Relaxed surfaces of CrB2 (P63/mmc)

Miller indices refer to the conventional cell with roughly a = 2.8 Å, c = 7.2 Å. A slab's termination, or an adsorbate's site, needn't be the most stable one. Unless it was free, the lattice is the bulk crystal's, which may come from another functional.

A (10-10) slab (20 B and 10 Cr atoms), relaxed in r2SCAN:
30
Lattice="2.7909 0 0 0 7.1556 0 0 0 24.7536" pbc="T T F"
B 1.395 3.975 7.42
B 1.395 6.758 7.42
Cr 1.395 1.789 7.534
B 0 0.31 7.807
B 0 3.268 7.807
Cr 0 5.367 7.986
Cr 0 1.789 9.547
B 0 3.92 9.573
B 0 6.814 9.573
Cr 1.395 5.367 10.34
B 1.395 0.329 10.367
B 1.395 3.248 10.367
Cr 1.395 1.789 11.965
B 1.395 3.91 11.974
B 1.395 6.823 11.974
B 0 0.332 12.779
B 0 3.245 12.779
Cr 0 5.367 12.789
Cr 0 1.789 14.413
B 0 3.907 14.387
B 0 6.826 14.387
B 1.395 0.342 15.18
B 1.395 3.236 15.18
Cr 1.395 5.367 15.206
Cr 1.395 1.789 16.767
B 1.395 3.887 16.946
B 1.395 6.846 16.946
Cr 0 5.367 17.219
B 0 0.397 17.334
B 0 3.18 17.334

A (20-21) slab (36 B and 18 Cr atoms), relaxed in r2SCAN:
54
Lattice="2.7909 0 0 1.3954 14.5139 0 0 0 24.7169" pbc="T T F"
B 1.452 6.276 7.326
Cr 2.847 4.833 7.786
B 2.848 6.966 7.813
Cr 1.452 8.518 7.837
B 1.452 10.788 8.078
B 1.452 3.178 8.214
B 2.847 10.01 8.285
B 1.452 13.605 8.576
Cr 2.847 1.317 8.717
Cr 2.847 12.111 8.838
B 2.847 14.282 9.073
B 2.847 3.33 9.237
B 2.847 6.117 9.476
B 1.452 2.472 9.833
Cr 2.846 8.258 9.757
Cr 1.452 4.615 10.102
B 2.847 10.386 10.138
B 1.451 6.68 10.383
B 2.847 13.291 10.656
B 1.451 9.59 10.811
Cr 1.452 0.834 11.076
Cr 1.452 11.684 11.155
B 1.452 2.911 11.501
B 1.452 13.778 11.598
B 1.452 5.786 11.884
B 2.847 2.111 12.162
Cr 1.452 7.879 12.166
Cr 2.847 4.217 12.493
B 1.452 9.985 12.497
B 2.847 6.31 12.775
B 1.452 12.832 13.061
B 2.847 9.185 13.158
Cr 0.057 0.412 13.504
Cr 2.847 11.262 13.583
B 2.848 2.506 13.848
B 2.847 13.319 14.003
B 2.848 5.416 14.276
B 1.452 1.709 14.522
Cr 2.847 7.481 14.558
B 2.847 9.624 14.826
Cr 1.453 3.838 14.902
B 1.452 5.978 15.183
B 1.452 8.766 15.422
B 2.847 12.327 15.586
Cr 2.847 14.499 15.821
Cr 1.452 10.778 15.942
B 1.452 13.005 16.083
B 1.452 2.086 16.374
B 2.847 8.918 16.445
B 2.847 1.307 16.581
Cr 2.847 3.578 16.822
B 1.452 5.13 16.846
Cr 1.452 7.263 16.873
B 2.847 5.82 17.333

A (11-20) slab (32 B and 16 Cr atoms), relaxed in r2SCAN:
48
Lattice="4.834 0 0 0 7.1556 0 0 0 25.4436" pbc="T T F"
Cr 0.545 5.369 7.487
B 1.669 3.892 8.341
B 1.669 6.845 8.342
B 0.016 0.107 8.437
B 0.016 3.475 8.437
B 3.158 0.358 8.51
B 3.158 3.224 8.51
Cr 3.302 5.369 8.532
Cr 1.584 1.791 8.69
Cr 4.042 1.79 9.803
Cr 0.774 5.368 9.852
B 0.829 0.337 9.99
B 0.829 3.243 9.99
B 3.989 3.938 9.97
B 3.989 6.798 9.97
B 3.221 0.344 11.326
Cr 1.62 1.789 11.296
B 3.221 3.235 11.326
B 1.616 3.93 11.334
Cr 3.226 5.367 11.313
B 1.615 6.804 11.334
B 0.803 0.33 12.723
Cr 4.028 1.789 12.699
B 0.803 3.248 12.723
B 4.031 3.907 12.72
Cr 0.806 5.367 12.745
B 4.031 6.826 12.72
B 3.218 0.351 14.109
Cr 1.608 1.788 14.13
B 3.218 3.225 14.109
B 1.613 3.921 14.118
Cr 3.214 5.366 14.147
B 1.613 6.811 14.118
B 0.845 0.358 15.473
B 0.845 3.217 15.473
B 4.005 3.913 15.453
B 4.005 6.818 15.454
Cr 4.06 1.788 15.591
Cr 0.792 5.365 15.64
Cr 3.25 5.365 16.754
Cr 1.532 1.787 16.911
B 1.676 3.932 16.933
B 1.676 6.797 16.934
B 4.817 3.681 17.006
B 4.818 7.049 17.006
B 3.165 0.31 17.101
B 3.165 3.263 17.103
Cr 4.289 1.786 17.956

A (11-22) slab (64 B and 32 Cr atoms), relaxed in r2SCAN:
96
Lattice="7.6806 0 0 0 9.6679 0 0 0 24.6805" pbc="T T F"
Cr 0.623 8.004 7.307
Cr 4.463 8.914 7.307
B 5.733 0.737 7.743
B 1.893 6.514 7.743
B 6.35 7.292 7.744
B 2.51 9.627 7.744
B 2.681 7.951 7.797
B 6.522 8.968 7.797
Cr 0.145 0.756 8.476
Cr 3.968 1.506 8.506
Cr 0.127 5.745 8.506
Cr 3.986 6.495 8.476
B 5.257 3.19 8.97
B 1.417 4.061 8.97
B 5.326 8.095 8.972
B 1.486 8.824 8.972
B 6.002 1.694 9.09
B 2.022 2.48 9.104
B 5.862 4.771 9.104
B 2.161 5.557 9.09
B 2.134 0.768 9.244
B 5.975 6.483 9.244
Cr 7.318 3.268 9.723
Cr 3.478 3.983 9.723
Cr 7.351 8.069 9.717
Cr 3.511 8.85 9.717
B 4.858 0.826 10.243
B 1.018 6.425 10.243
B 0.969 1.592 10.283
B 4.809 5.659 10.283
B 1.637 8.045 10.514
B 5.477 8.873 10.514
B 1.612 3.242 10.609
B 5.452 4.009 10.609
Cr 6.833 0.81 11.004
Cr 2.976 1.616 11.04
Cr 6.816 5.635 11.04
Cr 2.993 6.441 11.004
B 4.307 3.215 11.581
B 0.467 4.036 11.581
B 4.343 8.061 11.561
B 0.503 8.858 11.561
B 1.114 0.807 11.817
B 4.951 1.606 11.811
B 1.111 5.645 11.811
B 4.954 6.444 11.817
Cr 6.315 8.051 12.326
Cr 2.475 8.868 12.326
Cr 6.294 3.217 12.354
Cr 2.454 4.034 12.354
B 3.818 0.811 12.869
B 7.655 1.61 12.863
B 3.815 5.64 12.863
B 7.659 6.44 12.869
B 0.586 3.227 13.12
B 4.426 4.024 13.12
B 0.622 8.049 13.099
B 4.462 8.87 13.099
Cr 5.794 0.801 13.641
Cr 1.953 6.45 13.641
Cr 1.936 1.607 13.676
Cr 5.776 5.644 13.676
B 3.317 8.076 14.072
B 7.157 8.843 14.072
B 3.293 3.211 14.167
B 7.133 4.039 14.167
B 0.12 0.825 14.397
B 3.912 1.591 14.437
B 0.071 5.66 14.437
B 3.961 6.426 14.397
Cr 5.259 3.235 14.964
Cr 1.418 4.016 14.964
Cr 5.291 8.102 14.957
Cr 1.451 8.817 14.957
B 6.635 1.649 15.437
B 2.795 5.602 15.437
B 2.768 0.723 15.591
B 6.608 6.528 15.591
B 2.907 7.314 15.576
B 6.747 9.605 15.576
B 7.284 3.261 15.708
B 3.443 3.99 15.708
B 7.353 8.023 15.71
B 3.512 8.895 15.71
Cr 4.802 0.911 16.174
Cr 0.943 1.661 16.204
Cr 4.784 5.59 16.204
Cr 0.962 6.34 16.174
B 3.036 1.68 16.938
B 6.26 2.458 16.937
B 2.248 3.117 16.884
B 6.088 4.134 16.884
B 2.419 4.793 16.937
B 6.877 5.571 16.938
Cr 4.306 3.17 17.373
Cr 0.466 4.081 17.373

A (11-21) slab (32 B and 16 Cr atoms), relaxed in r2SCAN:
48
Lattice="4.834 0 0 2.417 7.2904 0 0 0 25.1112" pbc="T T F"
Cr 3.169 5.28 7.603
B 6.49 6.604 7.767
B 3.131 7.288 7.893
Cr 4.128 1.436 8.322
B 5.629 2.908 8.375
B 2.422 3.456 8.384
B 4.118 3.573 8.418
Cr 5.683 4.991 8.789
B 4.049 6.42 9.025
B 5.622 7.073 9.142
Cr 1.586 1.24 9.407
B 3.253 2.653 9.778
B 1.606 3.325 9.958
Cr 3.217 4.743 10.13
B 6.437 6.158 10.439
B 3.234 6.817 10.556
Cr 4.042 0.963 10.807
B 0.804 2.377 11.133
B 4.032 3.05 11.261
Cr 5.635 4.472 11.54
B 4.025 5.899 11.806
B 5.641 6.549 11.931
Cr 1.609 0.682 12.203
B 3.22 2.121 12.486
B 1.614 2.765 12.625
Cr 3.225 4.204 12.908
B 6.444 5.628 13.18
B 3.226 6.278 13.305
Cr 4.033 0.415 13.571
B 0.802 1.837 13.85
B 4.03 2.51 13.979
Cr 5.626 3.924 14.304
B 4.017 5.36 14.555
B 5.648 6.019 14.672
Cr 1.617 0.144 14.981
B 3.228 1.562 15.153
B 1.581 2.233 15.333
Cr 3.248 3.646 15.704
B 6.463 5.103 15.969
B 3.202 5.757 16.086
Cr 6.402 7.186 16.322
B 0.716 1.313 16.693
B 2.412 1.43 16.728
B 4.039 1.979 16.736
Cr 5.54 3.45 16.789
B 4.12 4.889 17.218
B 5.594 5.573 17.344
Cr 4.082 6.897 17.508

A (10-11) slab (40 B and 20 Cr atoms), relaxed in r2SCAN with the first 22 atoms held:
60
Lattice="5.5818 0 0 1.3954 7.5528 0 0 0 25.7294" pbc="T T F"
B 1.395 5.802 10.785
B 4.186 5.802 10.785
B 1.395 1.897 11.167
B 4.186 1.897 11.167
B 2.791 1.015 11.72
B 5.582 1.015 11.72
B 1.395 4.663 12.101
B 4.186 4.663 12.101
Cr 2.791 3.022 12.398
Cr 5.582 3.022 12.398
Cr 1.395 6.669 12.779
Cr 4.186 6.669 12.779
B 2.791 5.028 13.075
B 5.582 5.028 13.075
B 2.791 1.123 13.457
B 5.582 1.123 13.457
B 1.395 0.242 14.01
B 4.186 0.242 14.01
B 2.791 3.889 14.391
B 5.582 3.889 14.391
Cr 1.395 2.248 14.687
Cr 4.186 2.248 14.687
B 1.389 6.008 7.646
B 4.192 5.908 7.791
Cr 2.706 4.501 7.916
Cr 5.665 4.501 7.916
B 1.396 2.729 8.018
Cr 5.614 0.616 8.335
B 2.782 6.561 8.313
B 5.591 6.582 8.331
Cr 2.765 0.595 8.382
B 2.839 2.649 8.905
B 5.537 2.655 8.906
B 4.19 1.776 9.396
B 1.393 1.752 9.478
B 2.794 5.417 9.793
B 5.578 5.424 9.786
Cr 1.396 3.814 10.107
Cr 4.186 3.806 10.118
Cr 2.788 7.462 10.466
Cr 5.584 7.464 10.471
Cr 2.791 5.89 15.092
Cr 5.581 5.893 15.055
B 1.393 4.243 15.404
B 4.189 4.246 15.401
B 1.396 0.398 15.729
B 4.183 0.402 15.723
B 1.382 7.036 16.178
B 4.2 7.032 16.185
B 4.183 3.087 16.837
Cr 2.772 1.479 16.948
Cr 5.596 1.491 16.925
B 1.398 3.105 16.866
B 5.577 3.821 17.322
Cr 1.45 5.279 17.322
Cr 4.134 5.273 17.322
B 2.797 3.717 17.455
B 2.792 7.151 17.527
B 6.514 7.226 17.848
B 4.636 7.221 17.862

A (11-24) slab (40 B and 20 Cr atoms), relaxed in r2SCAN:
60
Lattice="4.834 0 0 0 9.0752 0 0 0 25.2828" pbc="T T F"
Cr 1.945 0.791 7.535
B 3.196 2.501 7.966
B 1.647 7.05 8.008
B 0.016 7.597 8.242
B 3.16 7.72 8.183
B 1.667 3.079 8.299
B 4.803 3.076 8.27
Cr 0.797 5.148 8.291
Cr 3.982 0.583 8.366
B 0.845 1.699 9.142
B 3.998 6.236 9.062
Cr 3.244 4.213 9.319
Cr 1.621 8.774 9.375
B 4.022 2.221 9.633
B 0.825 6.76 9.594
B 1.62 5.368 10.203
B 3.225 0.855 10.287
Cr 0.812 3.381 10.425
Cr 4.015 7.927 10.429
B 3.232 5.916 10.589
B 1.604 1.379 10.684
B 4.018 4.521 11.315
B 0.796 9.058 11.36
Cr 3.225 2.528 11.571
Cr 1.618 7.045 11.553
B 0.812 5.034 11.728
B 4.032 0.505 11.767
B 1.604 3.657 12.445
B 3.22 8.197 12.429
Cr 4.024 6.2 12.626
Cr 0.81 1.651 12.656
B 3.23 4.194 12.837
B 1.614 8.729 12.853
B 0.802 7.346 13.515
B 4.022 2.817 13.555
Cr 3.216 0.806 13.73
Cr 1.609 5.323 13.712
B 4.038 7.868 13.923
B 0.816 3.33 13.968
B 3.23 6.472 14.599
B 1.602 1.935 14.694
Cr 4.021 4.47 14.858
Cr 0.819 9 14.854
B 1.609 6.996 14.996
B 3.214 2.483 15.08
B 0.812 5.63 15.65
B 4.009 1.091 15.689
Cr 3.213 8.152 15.908
Cr 1.59 3.638 15.964
B 3.989 6.152 16.141
B 0.836 1.615 16.221
Cr 0.852 7.268 16.917
B 4.818 0.254 17.041
Cr 4.037 2.703 16.991
B 0.031 4.775 17.013
B 3.167 4.772 16.984
B 1.674 0.131 17.1
B 3.187 0.801 17.275
B 1.638 5.35 17.317
Cr 2.889 7.06 17.748

A (10-13) slab (28 B and 14 Cr atoms), relaxed in r2SCAN:
42
Lattice="2.7909 0 0 1.3954 10.1872 0 0 0 26.0665" pbc="T T F"
Cr 1.335 9.194 7.396
B 1.335 0.938 7.985
B 1.335 6.029 8.349
Cr 2.731 2.524 8.663
B 2.731 0.434 8.845
B 2.731 5.305 8.825
B 1.335 4.26 8.871
Cr 2.731 7.469 8.894
B 2.731 9.56 8.854
B 2.731 4.101 10.116
Cr 1.335 0.939 10.343
B 1.335 7.878 10.537
B 2.731 8.907 10.461
Cr 1.335 5.735 10.607
B 2.731 2.521 10.77
B 1.335 2.401 11.836
Cr 1.335 9.361 12.036
B 1.335 7.195 12.132
B 2.731 6.16 12.213
Cr 2.731 4.006 12.293
B 1.335 0.787 12.494
B 2.731 0.668 13.534
Cr 2.731 7.637 13.735
B 2.731 5.482 13.815
B 1.335 4.447 13.896
Cr 1.335 2.282 13.992
B 1.335 9.241 14.192
B 2.731 9.121 15.258
Cr 1.335 5.907 15.422
B 1.335 3.764 15.491
B 2.731 2.735 15.567
Cr 2.731 0.516 15.685
B 2.731 7.542 15.913
Cr 2.731 4.173 17.134
B 1.335 1.022 17.184
B 2.731 2.083 17.174
B 2.731 6.338 17.204
B 1.335 7.382 17.158
Cr 2.731 9.119 17.365
B 1.335 5.613 17.679
B 2.731 0.517 18.043
Cr 1.335 2.449 18.633

A (20-23) slab (40 B and 20 Cr atoms), relaxed in r2SCAN:
60
Lattice="2.7909 0 0 1.3954 16.0433 0 0 0 25.2399" pbc="T T F"
Cr 1.393 0.327 7.766
B 1.393 7.246 8.082
B 2.788 1.969 8.321
B 1.393 2.802 8.333
Cr 2.788 8.757 8.263
B 1.393 14.314 8.253
B 1.393 11.003 8.366
Cr 2.788 12.639 8.431
B 2.788 6.714 8.771
B 1.393 5.725 9.127
B 2.788 10.657 9.266
B 2.789 14.523 9.289
Cr 2.788 0.07 9.439
Cr 2.788 3.929 9.375
B 1.393 9.669 9.6
B 2.788 2.001 10.256
B 2.788 5.921 10.337
Cr 1.393 7.676 10.31
B 2.788 13.212 10.479
Cr 1.393 11.567 10.577
B 1.393 1.081 10.728
B 1.393 9.537 11.34
B 2.788 4.639 11.468
B 1.393 13.429 11.528
Cr 2.788 15.085 11.464
Cr 1.393 2.969 11.562
B 2.788 8.565 11.734
B 1.393 0.943 12.416
B 1.393 4.862 12.512
Cr 2.788 6.526 12.46
Cr 2.788 10.447 12.739
B 1.393 12.11 12.686
B 4.184 16.03 12.782
B 2.788 8.408 13.465
Cr 1.393 14.003 13.637
Cr 2.788 1.887 13.734
B 1.393 3.544 13.67
B 2.788 12.333 13.73
B 1.393 7.436 13.859
B 1.393 15.891 14.471
Cr 1.393 5.405 14.622
B 2.788 3.761 14.719
Cr 1.393 9.296 14.889
B 2.788 11.052 14.862
B 2.788 14.971 14.942
B 1.393 7.303 15.598
Cr 1.393 0.859 15.759
Cr 2.788 13.044 15.824
B 2.788 2.449 15.91
B 2.788 6.315 15.933
B 1.393 11.247 16.072
B 2.788 10.258 16.428
Cr 2.788 4.334 16.767
B 1.393 5.969 16.832
B 1.393 2.658 16.945
Cr 2.788 8.215 16.935
B 1.393 14.17 16.866
B 2.788 15.003 16.878
B 1.393 9.726 17.117
Cr 2.788 0.602 17.433

A (10-11) slab (80 B and 40 Cr atoms), relaxed in r2SCAN with the first 44 atoms held:
120
Lattice="7.6806 0 0 -2.0282 10.9778 0 0 0 25.7294" pbc="T T F"
B 5.452 2.426 10.785
B 4.945 5.171 10.785
B 4.438 7.915 10.785
B 3.931 10.66 10.785
B 1.612 1.717 11.167
B 1.104 4.461 11.167
B 0.597 7.206 11.167
B 0.09 9.95 11.167
B 0.998 0.184 11.72
B 0.491 2.929 11.72
B -0.016 5.673 11.72
B -0.523 8.418 11.72
B 4.332 2.219 12.101
B 3.825 4.964 12.101
B 3.318 7.708 12.101
B 2.811 10.453 12.101
Cr 2.972 0.549 12.398
Cr 2.465 3.293 12.398
Cr 1.957 6.038 12.398
Cr 1.45 8.782 12.398
Cr 6.305 2.584 12.779
Cr 5.798 5.328 12.779
Cr 5.291 8.073 12.779
Cr 4.784 10.817 12.779
B 4.945 0.914 13.075
B 4.438 3.658 13.075
B 3.931 6.402 13.075
B 3.424 9.147 13.075
B 1.104 0.204 13.457
B 0.597 2.949 13.457
B 0.09 5.693 13.457
B -0.417 8.437 13.457
B -0.016 1.416 14.01
B -0.523 4.161 14.01
B -1.03 6.905 14.01
B -1.537 9.649 14.01
B 3.825 0.707 14.391
B 3.318 3.451 14.391
B 2.811 6.196 14.391
B 2.303 8.94 14.391
Cr 1.957 1.781 14.687
Cr 1.45 4.525 14.687
Cr 0.943 7.27 14.687
Cr 0.436 10.014 14.687
B 5.148 5.214 7.646
B 4.132 10.703 7.646
B 5.559 2.44 7.789
B 4.544 7.929 7.789
Cr 4.442 0.736 7.916
Cr 3.905 3.646 7.917
Cr 3.429 6.224 7.917
Cr 2.891 9.135 7.917
B 1.925 4.611 8.018
B 0.911 10.101 8.018
Cr 0.612 0.081 8.337
B 6.475 1.187 8.331
B 5.944 3.945 8.313
Cr -0.402 5.57 8.337
B 5.461 6.676 8.331
B 4.929 9.434 8.311
Cr 0.073 2.877 8.384
Cr -0.941 8.367 8.383
B 2.603 0.527 8.906
B 2.107 3.178 8.904
B 1.589 6.016 8.905
B 1.093 8.667 8.904
B 1.494 1.692 9.396
B 0.48 7.181 9.396
B 0.963 4.437 9.478
B -0.051 9.926 9.479
B 5.333 0.989 9.786
B 4.82 3.725 9.793
B 4.319 6.478 9.786
B 3.806 9.214 9.793
Cr 3.488 2.063 10.118
Cr 2.99 4.81 10.106
Cr 2.475 7.552 10.119
Cr 1.976 10.298 10.108
Cr 7.34 1.355 10.47
Cr 6.83 4.102 10.467
Cr 6.326 6.842 10.472
Cr 5.816 9.591 10.465
Cr 5.787 1.064 15.097
Cr 5.286 3.826 15.064
Cr 4.78 6.545 15.069
Cr 4.265 9.312 15.101
B 3.918 2.147 15.39
B 3.436 4.885 15.403
B 2.92 7.64 15.384
B 2.394 10.373 15.409
B 0.142 1.45 15.73
B -0.378 4.2 15.711
B -0.884 6.918 15.714
B -1.374 9.684 15.728
B 6.634 2.695 16.146
B 5.64 8.093 16.147
B 6.199 5.4 16.251
B 5.147 10.891 16.347
Cr 0.591 5.78 16.751
B 1.802 7.457 16.849
B 1.24 10.142 16.847
Cr 1.495 0.283 16.877
B 2.762 1.936 16.857
B 2.35 4.669 16.859
Cr 0.872 3.062 16.999
Cr -0.129 8.433 16.995
B 6.896 1.412 17.301
Cr 4.868 2.217 17.288
Cr 4.508 5.054 17.345
B 2.782 6.193 17.28
Cr 3.834 7.924 17.287
B 5.423 9.403 17.296
Cr 3.304 10.537 17.289
B 3.253 3.421 17.4
B 3.599 0.646 17.469
B 2.089 8.918 17.545
B 6.653 3.003 17.929
B -0.842 4.703 17.896
B -1.123 6.337 17.9
B 5.784 7.857 17.944
